Relaxed structures from a DFT study of these cases:
- an O vacancy with added NH near the interface of amorphous Al2O3 on amorphous InGaZnO4
- an O vacancy near the interface of amorphous Al2O3 on amorphous InGaZnO4

They can include metastable forms and reference structures, such as a clean host or a free molecule. Learned potentials proposed many of the starting structures, and made any amorphous part.

A periodic cell (Al52Ga20HIn20NO157Zn20, charge +3, net moment 1 μB), relaxed in r2SCAN:
271
Lattice="11 0 0 0 11 0 0 0 25.6374" pbc="T T T"
Ga 8.273 3.718 0.108
O 7.581 9.454 0.236
O 0.294 9.896 0.244
In 2.606 3.965 0.495
Zn 3.52 0.551 0.709
O 5.727 7.172 0.674
Zn 6.856 0.147 0.767
Ga 5.704 5.289 1.09
In 3.612 7.524 1.102
In 9.425 9.093 1.056
O 5.813 3.22 1.172
O 8.995 5.205 1.171
In 0.015 6.145 1.233
O 1.429 7.719 1.163
O 3.855 5.385 1.358
Zn 0.1 2.885 1.619
O 9.138 3.003 1.629
O 3.344 9.833 1.641
O 0.281 0.97 1.706
O 3.023 2.211 1.673
Zn 1.469 9.639 1.845
O 0.94 4.479 2.231
O 5.784 0.298 2.421
O 8.75 10.621 2.449
O 9.632 7.515 2.538
Ga 5.806 2.141 2.591
O 6.402 5.551 2.881
Zn 8.427 5.846 3.029
Ga 10.333 0.281 3.103
O 4.3 7.708 3.115
Ga 2.843 2.045 3.478
O 0.377 9.727 3.492
In 4.245 9.895 3.545
Zn 8.886 2.902 3.572
O 1.032 6.72 3.722
O 7.201 2.109 3.79
O 4.602 2.708 3.91
Zn 4.953 4.728 3.957
Ga 1.327 4.883 4.02
Ga 10.714 7.98 3.984
In 7.343 10.935 4.135
O 2.893 0.393 4.231
O 9.393 4.585 4.277
Zn 2.856 7.133 4.274
In 6.029 7.343 4.302
O 1.635 3.026 4.408
O 10.105 1.489 4.472
O 6.002 9.403 4.525
O 3.195 5.209 4.616
O 7.925 6.898 5.003
Zn 1.565 10.194 5.044
O 2.925 8.843 5.139
Ga 5.682 2.463 5.529
O 6.152 4.274 5.547
O 8.755 10.085 5.455
Zn 0.141 2.957 5.686
O 10.636 8.151 5.783
O 6.573 0.944 5.934
O 0.843 4.935 5.953
In 8.34 5.007 5.986
O 5.035 6.843 6.128
In 2.773 4.099 6.447
In 9.743 0.574 6.463
O 4.131 2.399 6.635
In 8.646 8.267 6.583
O 0.793 10.785 6.733
Zn 0.288 6.577 6.763
In 3.849 8.307 6.946
O 9.707 2.665 7.018
Zn 2.724 0.951 7.064
O 1.494 2.539 7.197
Zn 5.683 5.376 7.258
O 4.118 10.424 7.286
O 9.397 6.333 7.4
O 1.724 7.727 7.624
In 6.335 10.828 7.636
O 7.419 4.447 7.783
O 7.028 8.833 7.79
Ga 0.786 9.333 7.895
O 8.415 0.44 8.117
O 4.029 4.562 8.108
In 8.058 2.557 8.502
Ga 4.395 2.688 8.588
O 10.086 9.098 8.63
O 6.062 1.875 8.657
In 0.22 3.066 8.791
Zn 8.521 5.545 9.011
O 3.294 1.171 9.127
O 5.887 6.171 9.086
O 4.16 8.358 9.064
Ga 3.853 10.261 9.186
O 1.923 9.802 9.358
O 10.891 1.185 9.638
O 9.398 3.834 9.624
Zn 2.218 7.698 9.61
In 6.284 8.179 9.655
O 5.681 10.386 9.775
In 9.328 10.91 9.95
O 1.703 3.915 9.953
Ga 4.542 5.292 10.037
Zn 1.602 0.546 10.132
Ga 9.95 7.938 10.127
O 8.287 7.091 10.202
O 0.452 6.967 10.344
O 4.504 3.424 10.384
Zn 6.11 1.209 10.553
O 8.052 1.493 10.589
O 3.155 6.412 10.722
Ga 2.849 3.003 11.176
O 9.738 9.388 11.318
In 1.197 5.38 11.505
In 9.212 2.851 11.636
O 5.574 5.998 11.577
O 2.145 1.407 11.731
Zn 7.559 6.287 11.924
Ga 4.26 7.475 11.921
O 3.346 9.258 11.896
O 5.892 8.516 11.986
O 10.956 3.725 12.143
O 5.259 1.135 12.24
H 5.697 4.078 12.4
O 8.1 4.506 12.413
Zn 4.986 10.276 12.441
O 2.731 4.238 12.503
O 10.079 1.209 12.877
Ga 0.929 1.324 13.106
Ga 9.774 8.916 13.11
O 8.294 7.712 13.214
Ga 2.184 9.217 13.303
N 5.437 3.888 13.373
O 0.557 8.263 13.409
O 3.534 7.059 13.532
Zn 3.934 5.103 13.63
O 0.649 5.63 13.609
Ga 5.875 2.051 13.679
Ga 6.696 8.434 13.794
Al 0.126 4.007 13.884
O 7.685 2.344 14.009
O 1.485 10.803 13.967
Al 8.042 4.104 14.111
O 6.259 10.186 14.101
O 1.094 2.639 14.346
O 9.492 9.918 14.597
Al 0.656 6.971 14.661
In 9.28 1.052 14.856
O 9.631 3.921 14.85
O 7.445 5.512 15.027
O 3.067 9.163 14.999
O 5.766 7.597 15.258
O 5.302 1.478 15.366
Al 3.68 7.49 15.363
O 4.146 5.689 15.554
O 10.203 7.213 15.598
O 1.995 6.75 15.732
Al 1.98 10.419 15.704
Al 6.177 10.949 15.688
O 3.088 3.425 15.879
Al 5.855 5.721 15.907
Al 1.426 2.523 16.125
Al 8.642 6.471 16.075
Al 9.843 8.959 16.071
Al 2.47 5.059 16.229
O 7.824 0.275 16.255
O 2.284 1.002 16.318
O 10.569 1.879 16.408
O 0.738 4.266 16.42
O 8.201 8.232 16.362
O 0.482 9.642 16.384
Al 4.59 2.745 16.46
Al 9.92 3.584 16.713
O 5.827 4.045 16.69
O 5.526 9.765 16.81
Al 6.537 8.246 16.957
O 8.136 2.751 17.234
O 8.935 5.109 17.188
O 3.975 7.69 17.322
O 6.687 6.398 17.382
Al 7.33 4.24 17.625
O 2.736 10.134 17.655
Al 7.926 1.116 17.813
Al 4.217 9.324 17.9
O 4.311 1.914 17.96
O 2.606 5.231 17.971
O 1.553 2.522 18.134
Al 0.985 9.555 18.103
Al 2.643 1.026 18.179
Al 2.788 6.899 18.409
O 10.306 3.463 18.56
Al 1.154 4.297 18.577
O 1.391 7.926 18.586
O 10.192 9.056 18.563
O 6.504 0.514 18.689
O 6.777 8.506 18.734
O 9.359 0.772 18.776
Al 10.914 1.769 18.753
O 0.898 0.168 18.876
O 0.105 5.717 18.897
Al 7.226 6.78 19.158
O 7.473 4.701 19.33
Al 9.461 5.002 19.277
Al 10.706 7.404 19.28
O 8.955 6.799 19.372
Al 5.121 1.475 19.499
O 4.587 9.339 19.674
Al 9.499 10.257 19.678
Al 6.413 9.959 19.835
O 3.389 0.817 19.907
O 3.498 6.761 20.015
O 1.863 4.244 20.343
O 5.972 2.805 20.444
O 5.982 6.384 20.365
O 0.454 1.87 20.526
O 8.021 10.158 20.555
Al 0.983 0.154 20.77
Al 6.16 4.62 20.783
Al 4.882 7.749 20.798
O 2.073 9.722 20.871
O 5.629 0.345 20.954
O 9.775 4.652 20.999
O 0.15 7.43 21.003
Al 3.761 10.406 21.009
Al 2.964 5.446 21.059
O 10.463 10.305 21.109
Al 1.32 3.003 21.486
O 6.231 8.768 21.509
O 4.392 4.55 21.648
Al 6.579 1.706 21.776
Al 0.091 5.738 21.848
Al 1.693 8.144 21.796
O 3.651 8.301 22.037
O 1.872 6.282 22.172
Al 7.637 9.568 22.169
O 8.241 2.272 22.275
O 7.19 4.808 22.304
Al 8.854 4.096 22.414
O 2.706 2.414 22.492
O 1.011 0.395 22.59
O 0.519 3.999 22.666
O 3.888 10.923 22.804
Al 4.146 3.335 22.915
Al 10.631 10.173 22.895
O 9.088 9.033 23.023
O 7.112 0.079 23.138
O 5.606 2.33 23.149
O 9.869 5.971 23.114
Al 2.475 0.837 23.338
O 0.774 8.787 23.303
O 5.058 6.465 23.589
Al 6.596 5.752 23.689
Al 4.17 7.929 23.657
Al 8.46 1.325 23.793
Al 9.323 7.437 23.804
Al 5.375 10.837 23.77
O 9.95 0.432 24.187
O 9.311 3.664 24.178
O 7.618 7.124 24.227
Al 0.087 3.96 24.336
O 5.397 9.13 24.271
O 4.062 3.456 24.684
O 2.862 8.05 24.799
O 2.137 0.55 25.002
Al 5.69 2.614 25.047
Al 1.072 8.367 25.039
O 6.679 4.606 25.092
O 7.522 1.938 25.209
Al 6.58 8.19 25.202
O 5.208 0.789 25.281
O 0.523 2.561 25.32
O 1.01 5.135 25.268
O 10.275 7.625 25.304
Al 0.399 0.734 25.468

A periodic cell (Al52Ga20HIn20NO157Zn20, charge +4), relaxed in r2SCAN:
271
Lattice="11 0 0 0 11 0 0 0 25.6374" pbc="T T T"
Ga 8.292 3.73 0.325
O 7.586 9.491 0.251
O 0.271 9.923 0.263
In 2.593 3.952 0.523
Zn 6.922 0.258 0.631
O 5.696 7.196 0.649
Zn 3.555 0.516 0.661
Ga 5.72 5.317 1.07
O 9.004 5.291 1.098
In 10.966 6.135 1.136
In 3.582 7.508 1.088
O 1.399 7.715 1.14
In 9.417 9.079 1.088
O 5.888 3.224 1.183
O 3.87 5.372 1.391
O 3.131 2.181 1.637
O 9.078 2.619 1.614
Zn 10.975 2.893 1.643
O 3.364 9.806 1.614
O 0.445 0.976 1.783
Zn 1.488 9.639 1.827
O 0.954 4.457 2.174
O 5.844 0.248 2.334
Ga 5.804 2.072 2.545
O 9.684 7.506 2.554
O 8.86 10.54 2.57
O 6.453 5.562 2.861
Zn 8.513 5.761 2.949
Ga 10.427 0.296 3.135
O 4.371 7.702 3.097
Ga 2.873 1.982 3.418
Zn 8.841 2.822 3.503
O 0.458 9.71 3.506
In 4.359 9.878 3.471
O 1.128 6.701 3.732
O 7.152 2.036 3.83
O 4.621 2.676 3.884
Zn 5.004 4.676 3.866
Ga 1.39 4.857 3.941
Ga 10.803 7.959 3.959
O 3.021 0.366 4.243
In 7.465 10.891 4.185
O 9.409 4.472 4.263
Zn 2.942 7.119 4.258
In 6.135 7.323 4.253
O 1.699 2.989 4.369
O 6.09 9.382 4.512
O 10.117 1.413 4.573
O 3.269 5.18 4.597
O 8.003 6.871 5.042
Zn 1.676 10.157 4.983
O 3.034 8.815 5.157
Ga 5.774 2.375 5.428
O 6.264 4.175 5.463
Zn 0.08 2.928 5.57
O 8.751 10.072 5.685
O 10.753 8.125 5.772
O 0.862 4.843 5.865
O 6.667 0.909 5.992
In 8.358 4.957 5.962
O 5.176 6.795 6.115
In 2.782 3.968 6.301
O 4.181 2.367 6.607
In 8.766 8.189 6.638
In 9.851 0.501 6.665
Zn 0.366 6.488 6.656
O 0.959 10.725 6.716
In 3.974 8.229 6.915
Zn 2.759 0.861 7.017
Zn 5.677 5.205 7.049
O 9.691 2.642 7.059
O 1.518 2.492 7.151
O 9.507 6.202 7.349
O 4.31 10.294 7.363
O 1.864 7.553 7.562
In 6.474 10.723 7.626
Ga 0.906 9.172 7.742
O 7.366 4.508 7.855
O 7.066 8.713 7.855
O 4.142 4.561 8.124
O 8.444 0.392 8.318
O 10.209 8.922 8.418
Ga 4.379 2.583 8.533
In 8.013 2.555 8.493
O 6.036 1.781 8.635
In 0.21 3.012 8.697
O 3.309 1.06 9.046
Zn 8.664 5.494 8.978
O 4.254 8.129 9.086
Ga 3.907 10.099 9.211
O 2.013 9.632 9.284
O 10.935 1.043 9.352
Zn 2.25 7.461 9.52
O 9.453 3.802 9.664
In 6.353 8.034 9.67
Zn 1.619 0.428 9.942
Ga 4.495 5.145 9.921
O 1.607 3.903 9.971
Ga 10.073 7.952 9.98
O 8.431 7.093 10.085
O 5.616 10.247 10.06
In 9.349 0.124 10.282
O 6.057 6.007 10.29
O 0.507 6.875 10.332
O 4.401 3.319 10.387
Zn 5.994 1.234 10.508
O 7.894 1.66 10.607
O 3.253 6.253 10.811
Ga 2.747 2.961 11.164
O 9.814 9.329 11.213
In 0.904 5.2 11.518
O 2.049 1.336 11.588
In 9.097 2.924 11.664
Zn 7.681 6.347 11.753
Ga 4.106 7.596 11.79
O 3.362 9.334 11.811
O 5.875 8.143 12.027
O 5.186 1.139 12.229
Zn 5.135 10.212 12.229
O 10.934 3.441 12.338
O 9.952 0.867 12.357
O 8.237 4.672 12.44
O 2.471 4.045 12.629
Ga 0.727 1.213 12.834
O 5.453 4.891 13.021
Ga 9.801 8.926 13.016
O 8.329 7.745 13.135
Ga 2.196 9.219 13.244
O 0.566 8.256 13.343
O 3.436 7.196 13.442
N 6.071 3.974 13.547
Zn 3.494 5.28 13.487
O 0.293 5.6 13.527
Ga 6.017 1.966 13.562
O 7.857 2.32 13.79
Ga 6.713 8.343 13.781
O 1.481 10.814 13.83
O 6.335 10.141 13.983
Al 0.062 3.921 14.102
Al 7.975 4.221 14.119
O 0.286 2.079 14.416
O 9.508 9.923 14.528
Al 0.576 6.946 14.558
In 9.328 1.011 14.688
O 9.481 3.932 15.034
O 7.484 5.696 15.026
O 3.044 9.216 14.96
H 3.013 2.624 15.126
O 5.727 7.637 15.25
O 5.483 1.46 15.29
Al 3.625 7.541 15.318
O 3.515 3.399 15.425
O 4.143 5.721 15.4
O 1.97 6.677 15.545
O 10.234 7.275 15.635
Al 1.967 10.503 15.595
Al 6.266 10.876 15.6
O 1.045 4.067 15.674
Al 5.852 5.841 15.836
Al 2.539 4.999 16.039
O 2.247 1.166 16.134
Al 8.684 6.527 16.088
Al 9.837 9.024 16.064
O 7.878 0.322 16.201
Al 0.956 2.328 16.152
O 8.184 8.272 16.346
O 0.457 9.789 16.32
Al 4.847 2.715 16.394
O 5.844 4.152 16.578
O 10.309 1.881 16.67
O 5.519 9.768 16.741
Al 9.485 3.492 16.843
Al 6.53 8.266 16.976
O 8.836 5.166 17.244
O 3.863 7.727 17.232
O 7.884 2.826 17.386
O 6.587 6.418 17.418
O 2.728 10.288 17.517
Al 7.178 4.439 17.715
Al 7.863 1.116 17.811
O 2.49 5.196 17.784
Al 4.157 9.37 17.818
O 4.303 2.035 17.878
O 1.462 2.626 17.985
Al 0.964 9.655 18.036
Al 2.627 1.147 18.111
Al 2.7 6.885 18.319
O 10.259 3.559 18.527
O 1.369 8.009 18.475
O 10.173 9.145 18.495
O 6.418 0.52 18.608
Al 10.805 1.814 18.736
Al 1.137 4.334 18.686
O 6.736 8.545 18.725
O 0.881 0.27 18.792
O 9.266 0.825 18.829
O 0.107 5.791 18.813
Al 7.189 6.85 19.231
Al 10.707 7.488 19.247
Al 9.438 5.12 19.258
O 8.94 6.902 19.324
O 7.439 4.83 19.397
Al 5.114 1.558 19.468
O 4.5 9.379 19.592
Al 9.44 10.283 19.675
O 3.345 0.942 19.808
Al 6.337 9.993 19.823
O 3.417 6.744 19.917
O 1.867 4.259 20.341
O 0.441 1.949 20.45
O 5.988 2.842 20.433
O 5.905 6.437 20.382
O 7.958 10.182 20.522
Al 0.954 0.217 20.725
Al 4.789 7.798 20.749
Al 6.119 4.664 20.847
O 2.069 9.803 20.817
O 5.536 0.396 20.86
Al 3.745 10.541 20.927
O 9.782 4.761 20.952
O 0.136 7.503 20.962
Al 2.933 5.502 21.081
O 10.441 10.367 21.07
O 6.143 8.834 21.436
Al 1.286 3.022 21.509
O 4.356 4.592 21.639
Al 6.597 1.695 21.83
Al 0.052 5.828 21.849
Al 1.659 8.211 21.783
O 3.576 8.246 22.013
O 8.268 2.371 22.249
O 1.81 6.301 22.174
Al 7.555 9.631 22.156
O 7.188 4.889 22.318
Al 8.878 4.233 22.413
O 0.983 0.504 22.52
O 2.684 2.479 22.508
O 0.417 4.002 22.649
O 3.848 10.959 22.738
Al 4.128 3.401 22.941
Al 10.587 10.264 22.881
O 6.953 0.127 22.989
O 9.04 9.099 22.988
O 5.604 2.443 23.121
O 9.769 5.98 23.095
Al 2.451 0.87 23.315
O 0.756 8.886 23.274
O 5.013 6.444 23.593
Al 4.137 7.916 23.643
Al 6.574 5.784 23.732
Al 5.325 10.844 23.732
Al 9.262 7.494 23.785
Al 8.723 1.753 23.871
O 9.999 0.542 24.19
O 9.32 3.56 24.216
O 7.567 7.194 24.207
O 5.361 9.139 24.241
Al 0.111 3.931 24.353
O 4.063 3.5 24.706
O 2.827 8.067 24.777
O 2.138 0.523 24.969
Al 5.717 2.666 25.02
Al 1.044 8.412 25.017
O 6.697 4.624 25.109
O 5.191 0.829 25.215
O 7.504 1.964 25.167
O 1.026 5.146 25.213
O 10.269 7.679 25.24
Al 6.555 8.252 25.218
O 0.582 2.572 25.365
Al 0.441 0.746 25.527

A periodic cell (Al52Ga20HIn20NO157Zn20, charge +4), relaxed in r2SCAN:
271
Lattice="11 0 0 0 11 0 0 0 25.6374" pbc="T T T"
Ga 8.286 3.743 0.274
O 7.572 9.468 0.258
O 0.279 9.905 0.258
In 2.587 3.948 0.517
Zn 6.935 0.228 0.733
Zn 3.545 0.537 0.708
O 5.692 7.168 0.667
Ga 5.688 5.281 1.099
O 8.974 5.299 1.117
In 3.57 7.507 1.113
In 9.414 9.091 1.071
O 5.846 3.232 1.193
In 10.965 6.139 1.185
O 1.395 7.717 1.169
O 3.839 5.377 1.374
O 9.12 2.77 1.645
O 3.341 9.817 1.644
O 3.076 2.198 1.681
Zn 0.044 2.883 1.659
O 0.387 0.961 1.753
Zn 1.462 9.646 1.861
O 0.929 4.484 2.215
O 5.821 0.304 2.408
O 9.639 7.534 2.549
O 8.771 10.636 2.457
Ga 5.786 2.14 2.602
O 6.395 5.561 2.89
Zn 8.439 5.83 2.968
Ga 10.352 0.302 3.106
O 4.301 7.697 3.124
Ga 2.84 2.035 3.479
Zn 8.863 2.884 3.549
O 0.383 9.733 3.513
In 4.264 9.899 3.533
O 1.044 6.725 3.76
O 7.152 2.143 3.852
O 4.59 2.721 3.923
Zn 4.958 4.725 3.967
Ga 1.324 4.88 4.009
Ga 10.717 7.989 3.991
In 7.352 10.938 4.132
O 2.919 0.392 4.253
O 9.373 4.575 4.253
Zn 2.864 7.13 4.281
In 6.04 7.338 4.313
O 1.628 3.024 4.397
O 10.103 1.492 4.491
O 6.012 9.398 4.513
O 3.196 5.212 4.612
O 7.936 6.907 5.014
Zn 1.577 10.195 5.046
O 2.937 8.837 5.135
Ga 5.715 2.455 5.515
O 8.758 10.081 5.461
O 6.156 4.284 5.576
Zn 0.146 2.952 5.693
O 10.643 8.152 5.798
O 6.581 0.924 5.948
O 0.848 4.925 5.952
In 8.332 5.014 5.966
O 5.05 6.833 6.15
In 2.793 4.101 6.443
In 9.746 0.569 6.466
O 4.15 2.401 6.631
In 8.649 8.268 6.585
O 0.806 10.786 6.739
Zn 0.287 6.566 6.751
In 3.856 8.298 6.947
Zn 2.746 0.951 7.044
O 9.728 2.657 7.045
O 1.514 2.55 7.212
Zn 5.689 5.385 7.315
O 4.129 10.406 7.286
O 9.399 6.326 7.402
O 1.728 7.716 7.619
In 6.341 10.829 7.649
O 7.44 4.453 7.789
O 7.027 8.828 7.787
Ga 0.791 9.327 7.891
O 8.426 0.434 8.132
O 4.029 4.553 8.132
In 8.077 2.558 8.515
Ga 4.397 2.683 8.588
O 10.099 9.089 8.641
O 6.072 1.881 8.66
In 0.242 3.077 8.801
Zn 8.53 5.549 9.019
O 3.301 1.16 9.11
O 4.161 8.338 9.075
O 5.916 6.133 9.193
Ga 3.85 10.247 9.181
O 1.927 9.793 9.359
O 9.424 3.852 9.642
Zn 2.2 7.652 9.588
In 6.293 8.173 9.634
O 10.889 1.214 9.687
O 5.674 10.38 9.791
O 1.698 3.901 10.039
In 9.334 10.921 9.966
Zn 1.615 0.56 10.099
Ga 4.554 5.259 10.09
Ga 9.969 7.933 10.139
O 8.298 7.091 10.218
O 4.509 3.397 10.406
O 0.458 6.939 10.372
Zn 6.112 1.226 10.553
O 8.052 1.52 10.591
O 3.154 6.393 10.716
Ga 2.875 2.995 11.24
O 9.743 9.391 11.318
In 9.246 2.859 11.644
In 1.179 5.347 11.574
O 2.148 1.391 11.726
O 5.461 5.895 11.81
Zn 7.552 6.303 11.935
Ga 4.212 7.5 11.876
O 5.88 8.457 11.948
O 3.333 9.247 11.893
O 5.17 1.123 12.197
O 10.988 3.672 12.267
O 8.149 4.533 12.39
Zn 4.994 10.255 12.387
H 5.99 4.053 12.513
O 2.83 4.245 12.589
O 10.038 1.15 12.84
Ga 0.888 1.304 13.054
Ga 9.763 8.941 13.109
O 8.287 7.734 13.213
Ga 2.152 9.239 13.282
O 0.544 8.269 13.395
N 5.711 3.91 13.488
Zn 4.232 5.195 13.453
O 3.505 7.032 13.499
O 0.578 5.633 13.612
Ga 5.759 2.015 13.651
Ga 6.683 8.426 13.782
O 7.606 2.288 13.902
O 1.466 10.803 13.956
Al 0.116 4.008 14.073
Al 7.884 4.086 14.076
O 6.229 10.175 14.069
O 1.068 2.549 14.334
Al 0.653 6.984 14.647
O 9.483 9.936 14.602
In 9.252 1.08 14.828
O 9.493 3.779 14.834
O 7.483 5.556 15.032
O 3.063 9.149 14.966
O 5.754 7.592 15.242
Al 3.68 7.478 15.333
O 5.259 1.455 15.357
O 4.176 5.65 15.425
O 10.22 7.23 15.612
O 2.011 6.743 15.695
Al 1.982 10.411 15.685
Al 6.157 10.939 15.665
O 3.08 3.404 15.865
Al 5.875 5.719 15.874
Al 1.43 2.501 16.093
O 0.674 4.268 16.088
Al 2.434 5.031 16.124
Al 8.663 6.485 16.067
Al 9.844 8.973 16.066
O 7.799 0.311 16.225
O 2.289 0.988 16.316
O 10.564 1.863 16.448
Al 4.587 2.748 16.446
O 8.204 8.237 16.365
O 0.487 9.638 16.373
Al 9.865 3.563 16.681
O 5.826 4.051 16.672
O 5.525 9.746 16.793
Al 6.541 8.237 16.952
O 8.95 5.125 17.192
O 8.128 2.774 17.251
O 3.96 7.656 17.286
O 6.674 6.387 17.381
Al 7.317 4.273 17.622
O 2.741 10.118 17.639
Al 7.91 1.126 17.8
O 2.512 5.211 17.884
Al 4.212 9.294 17.88
O 4.316 1.935 17.957
O 1.553 2.564 18.072
Al 0.991 9.563 18.088
Al 2.65 1.038 18.159
Al 2.755 6.87 18.362
O 10.342 3.499 18.515
O 1.38 7.926 18.579
O 10.195 9.076 18.566
O 6.496 0.517 18.67
Al 10.907 1.767 18.673
Al 1.178 4.273 18.685
O 6.761 8.496 18.729
O 0.911 0.186 18.838
O 9.351 0.782 18.756
O 0.133 5.72 18.965
Al 9.454 5.011 19.249
Al 7.212 6.774 19.162
O 7.479 4.718 19.33
O 8.959 6.811 19.347
Al 10.701 7.428 19.274
Al 5.13 1.503 19.498
O 4.563 9.329 19.656
Al 9.486 10.277 19.676
Al 6.397 9.959 19.823
O 3.353 0.865 19.892
O 3.485 6.724 19.963
O 1.902 4.213 20.372
O 5.967 6.376 20.368
O 0.461 1.895 20.466
O 5.988 2.796 20.48
O 8.006 10.168 20.544
Al 0.999 0.176 20.735
Al 6.162 4.61 20.81
Al 4.861 7.751 20.773
O 5.578 0.341 20.906
O 2.099 9.74 20.872
O 9.759 4.68 20.977
O 0.124 7.45 21.017
Al 3.784 10.475 20.974
Al 2.971 5.454 21.067
O 10.477 10.321 21.091
Al 1.317 2.968 21.512
O 6.21 8.771 21.484
O 4.39 4.574 21.679
Al 6.598 1.647 21.845
Al 1.696 8.185 21.812
Al 0.049 5.73 21.857
O 3.624 8.2 22.044
O 1.814 6.282 22.133
Al 7.602 9.607 22.173
O 8.263 2.32 22.269
O 7.188 4.841 22.322
Al 8.851 4.147 22.419
O 1.013 0.454 22.549
O 2.711 2.433 22.525
O 0.465 3.977 22.657
O 3.883 10.91 22.788
Al 10.616 10.229 22.892
O 7.009 0.1 23.049
Al 4.152 3.354 22.95
O 9.075 9.064 23.013
O 9.79 5.933 23.116
O 5.616 2.376 23.162
Al 2.482 0.832 23.335
O 0.775 8.841 23.294
Al 6.594 5.75 23.73
O 5.03 6.426 23.653
Al 4.157 7.91 23.679
Al 9.285 7.454 23.793
Al 5.363 10.825 23.781
Al 8.684 1.669 23.885
O 10.004 0.512 24.2
O 9.318 3.525 24.212
O 7.587 7.155 24.224
O 5.374 9.116 24.278
Al 0.107 3.922 24.352
O 4.068 3.472 24.716
O 2.832 8.037 24.799
O 2.152 0.517 24.994
Al 1.051 8.388 25.041
Al 5.71 2.626 25.052
O 6.703 4.604 25.116
O 7.521 1.95 25.228
O 1.002 5.141 25.236
Al 6.567 8.213 25.229
O 5.208 0.799 25.276
O 10.273 7.649 25.261
O 0.59 2.566 25.363
Al 0.442 0.735 25.514
